Relaxed surfaces of Y4Ga2O (P21/m)

Miller indices refer to the conventional cell with roughly a = 6.4 Å, b = 6.8 Å, c = 8.4 Å, beta = 109.1°. A slab's termination, or an adsorbate's site, needn't be the most stable one. Unless it was free, the lattice is the bulk crystal's, which may come from another functional.

A (13-1) slab (20 Ga, 10 O and 40 Y atoms, net moment 5.9 μB), relaxed in r2SCAN:
70
Lattice="8.7244 0 0 -0.6601 18.6787 0 0 0 25.5337" pbc="T T F"
Y 7.564 15.983 7.676
O 5.478 16.33 7.865
Y 0.843 12.067 8.098
Y 7.783 2.617 8.243
Ga 1.399 14.907 8.499
Ga 5.485 8.165 8.71
Y 8.245 8.34 8.828
O 8.188 10.51 8.826
Y 4.387 14.741 8.845
Y 5.202 18.227 8.938
Ga -0.605 18.569 8.932
Y 5.192 5.32 9.031
Y 5.967 11.036 9.101
Ga 7.662 13.754 9.693
Ga 5.392 2.385 9.885
O 0.271 3.154 9.915
Ga 3.142 11.752 9.927
Y 2.386 2.488 10.019
Y 2.939 8.544 10.004
Y 1.851 17.406 10.261
Ga 2.915 5.31 10.846
Y -0.007 5.122 10.922
Y 0.011 11.043 11.097
Y 7.978 1.623 11.301
Y 1.931 14.091 11.329
Y 7.555 16.491 11.303
Ga 4.398 16.365 11.392
Ga 0.28 8.03 11.724
Y 5.956 8.053 11.729
O 0.907 15.989 11.791
Y 5.602 13.343 11.869
O 3.821 8.67 11.994
Y 5.308 4.216 12.349
Ga 1.652 0.622 12.543
Y 4.629 0.687 12.646
Y 3.435 10.691 12.888
Ga 6.412 10.756 12.991
Y 2.757 7.162 13.185
O 4.243 2.708 13.54
O 6.497 14.068 13.743
Y 1.802 16.714 13.665
Y 2.108 3.325 13.804
Ga 7.784 3.348 13.809
Ga 3.006 13.692 14.141
Y 0.087 9.755 14.233
Y -0.151 13.565 14.231
Y 5.473 15.965 14.205
Y 8.053 0.335 14.437
Y 8.072 6.257 14.612
Ga 5.15 6.068 14.688
Y 5.554 12.651 15.272
Y 5.126 2.834 15.529
Y 5.679 8.89 15.515
O 7.794 8.224 15.618
Ga 2.672 8.993 15.649
Ga 4.262 18.304 15.606
Ga -0.257 16.303 15.841
Y 2.097 0.342 16.432
Y 2.872 6.058 16.503
Ga 8.009 11.488 16.602
Y 2.202 11.83 16.596
O 8.601 0.869 16.708
Y 8.543 3.038 16.706
Y 3.017 15.316 16.689
Ga 2.579 3.213 16.824
Ga 6.006 15.15 17.035
Y 0.281 8.761 17.291
Y 6.561 17.99 17.436
O 1.926 13.726 17.669
Y -0.16 14.073 17.857

A (001) slab (8 Ga, 4 O and 16 Y atoms, net moment 3.4 μB), relaxed in r2SCAN:
28
Lattice="6.3985 0 0 0 6.7421 0 0 0 29.9967" pbc="T T F"
Ga 3.465 1.686 7.824
Y 4.247 5.057 8.276
Y 1.075 0.003 8.963
Y 1.075 3.368 8.963
O 2.411 5.057 9.368
Y 4.531 1.686 10.495
Ga 5.693 5.057 10.723
Ga 1.645 1.686 11.298
Y 2.812 5.057 11.618
O 4.869 1.686 12.642
Y 6.216 0.018 13.132
Y 6.216 3.353 13.132
Y 3.077 1.686 13.944
Ga 3.992 5.057 14.401
Ga 0.605 1.686 15.596
Y 1.52 5.057 16.052
Y 4.78 3.389 16.865
Y 4.78 6.724 16.865
O 6.127 5.057 17.355
Y 1.785 1.686 18.378
Ga 2.952 5.057 18.698
Ga 5.303 1.686 19.274
Y 0.066 5.057 19.502
O 2.186 1.686 20.629
Y 3.522 3.374 21.034
Y 3.522 6.739 21.034
Y 0.35 1.686 21.721
Ga 1.132 5.057 22.172

A (101) slab (12 Ga, 6 O and 24 Y atoms, net moment 3.9 μB), relaxed in r2SCAN:
42
Lattice="6.7421 0 0 0 12.086 0 0 0 27.6881" pbc="T T F"
Y 1.686 5.912 7.891
Y 0.044 2.931 8.622
Y 3.327 2.931 8.622
Ga 5.057 5.454 8.56
Ga 1.686 0.396 8.978
O 1.686 7.453 9.339
O 5.057 2.151 9.669
Y 1.686 9.646 9.655
Y 5.057 12.055 10.015
Ga 5.057 9.084 10.49
Ga 1.686 4.178 10.661
Y 0.025 6.679 10.766
Y 3.346 6.679 10.766
Y 5.057 3.388 11.675
Y 1.686 1.403 11.802
Ga 5.057 0.655 12.818
Y 3.389 10.229 12.766
Y 6.724 10.229 12.766
Ga 1.686 7.726 13.129
Y 1.686 4.77 13.59
O 1.686 2.569 13.652
O 5.057 9.517 14.036
Y 5.057 7.315 14.098
Ga 5.057 4.359 14.559
Y 0.018 1.856 14.922
Y 3.353 1.856 14.922
Ga 1.686 11.43 14.87
Y 5.057 10.683 15.886
Y 1.686 8.697 16.014
Y 3.396 5.407 16.922
Y 6.717 5.407 16.922
Ga 5.057 7.907 17.027
Ga 1.686 3.001 17.198
Y 1.686 0.03 17.673
Y 5.057 2.439 18.033
O 1.686 9.934 18.019
O 5.057 4.632 18.349
Ga 5.057 11.689 18.71
Ga 1.686 6.632 19.128
Y 3.415 9.154 19.066
Y 6.698 9.154 19.066
Y 5.057 6.173 19.797

A (21-1) slab (16 Ga, 8 O and 32 Y atoms, net moment 3 μB), relaxed in r2SCAN:
56
Lattice="10.7521 0 0 0.6703 11.0055 0 0 0 26.92" pbc="T T F"
Y 6.104 1.261 8.117
Y 2.262 6.593 8.509
Y 7.497 6.784 8.488
Ga 8.487 9.861 8.58
Ga 7.41 3.795 8.832
O 1.56 8.494 8.814
Y 9.4 1.222 9.336
O 10.908 2.684 9.313
Y 3.084 9.905 9.342
Ga 4.847 7.287 9.527
Y 4.591 4.271 9.785
Y 10.067 4.582 9.831
Ga 4.133 1.245 10.145
Y 10.625 8.408 10.278
Y 6.573 9.457 10.748
Y 1.463 2.332 10.989
Ga 1.963 5.35 11.144
Y 6.62 2.219 11.421
O 5.543 4.125 11.73
Ga 1.491 10.51 11.683
Y 7.078 5.673 11.967
Ga 9.371 2.851 12.322
Y 3.673 7.626 12.271
O 5.16 9.212 12.405
Ga 8.837 7.963 12.741
Y 9.385 10.952 12.652
Y 3.507 0.135 12.872
Y 4.101 3.878 13.387
Y 10.897 5.043 13.533
Y 0.738 8.785 14.048
Ga 6.161 0.957 14.179
Y 6.283 8.973 14.268
O 10.508 10.714 14.515
Y 0.573 1.294 14.649
Ga 5.627 6.07 14.598
Y 7.919 3.247 14.953
O 9.455 4.796 15.19
Ga 3.425 9.415 15.237
Y 8.377 6.701 15.499
Ga 2.283 3.57 15.776
Y 2.783 6.588 15.931
Y 9.096 10.468 16.172
Y 4.373 0.512 16.642
Ga 10.865 7.675 16.775
Y 4.931 4.338 17.089
Y 10.407 4.649 17.135
Ga 10.151 1.633 17.393
O 4.09 6.236 17.607
Y 5.598 7.698 17.584
Y 1.832 10.021 17.578
O 2.686 0.426 18.106
Ga 7.588 5.125 18.088
Ga 7.181 10.065 18.34
Y 7.501 2.136 18.432
Y 1.984 2.327 18.411
Y 8.894 7.659 18.803
